Relaxed structures from a DFT study of gaseous GaH2(NMe2); name: (dimethylamido)dihydridogallium

They can include metastable forms and fragments. An ion may have rearranged or come apart. Learned potentials proposed many of the starting structures.

The neutral form of GaH2(NMe2) (2 C, 1 Ga, 8 H and 1 N atoms, singlet), relaxed in ωB97X-D3(BJ):
12
pbc="F F F"
Ga -1.39 -0.222 -1.26
H -0.957 -0.526 -2.727
H -2.847 -0.076 -0.723
C -0.282 0.271 1.354
N -0.054 -0.009 -0.049
C 1.352 -0.101 -0.383
H -1.352 0.338 1.562
H 0.183 1.221 1.656
H 0.14 -0.518 1.992
H 1.479 -0.317 -1.447
H 1.878 0.838 -0.162
H 1.849 -0.899 0.187

The cation of GaH2(NMe2) (2 C, 1 Ga, 8 H and 1 N atoms, charge +1, doublet), relaxed in ωB97X-D3(BJ):
12
pbc="F F F"
Ga -1.503 -0.243 -1.359
H -0.863 -0.509 -2.729
H -2.839 -0.09 -0.619
C -0.289 0.315 1.356
N -0.024 -0.004 -0.021
C 1.361 -0.142 -0.387
H -1.345 0.192 1.591
H -0.004 1.364 1.529
H 0.333 -0.298 2.017
H 1.481 -0.164 -1.469
H 1.955 0.665 0.056
H 1.738 -1.086 0.035

The anion of GaH2(NMe2) (2 C, 1 Ga, 8 H and 1 N atoms, charge -1, doublet), relaxed in ωB97X-D3(BJ):
12
pbc="F F F"
Ga -1.272 -1.11 -0.938
H -0.941 -1.14 -2.52
H -2.785 -0.7 -0.542
C -0.287 0.498 1.262
N -0.092 0.184 -0.125
C 1.304 0.131 -0.454
H -1.355 0.525 1.498
H 0.14 1.486 1.519
H 0.185 -0.235 1.95
H 1.435 -0.117 -1.512
H 1.801 1.103 -0.272
H 1.868 -0.623 0.135
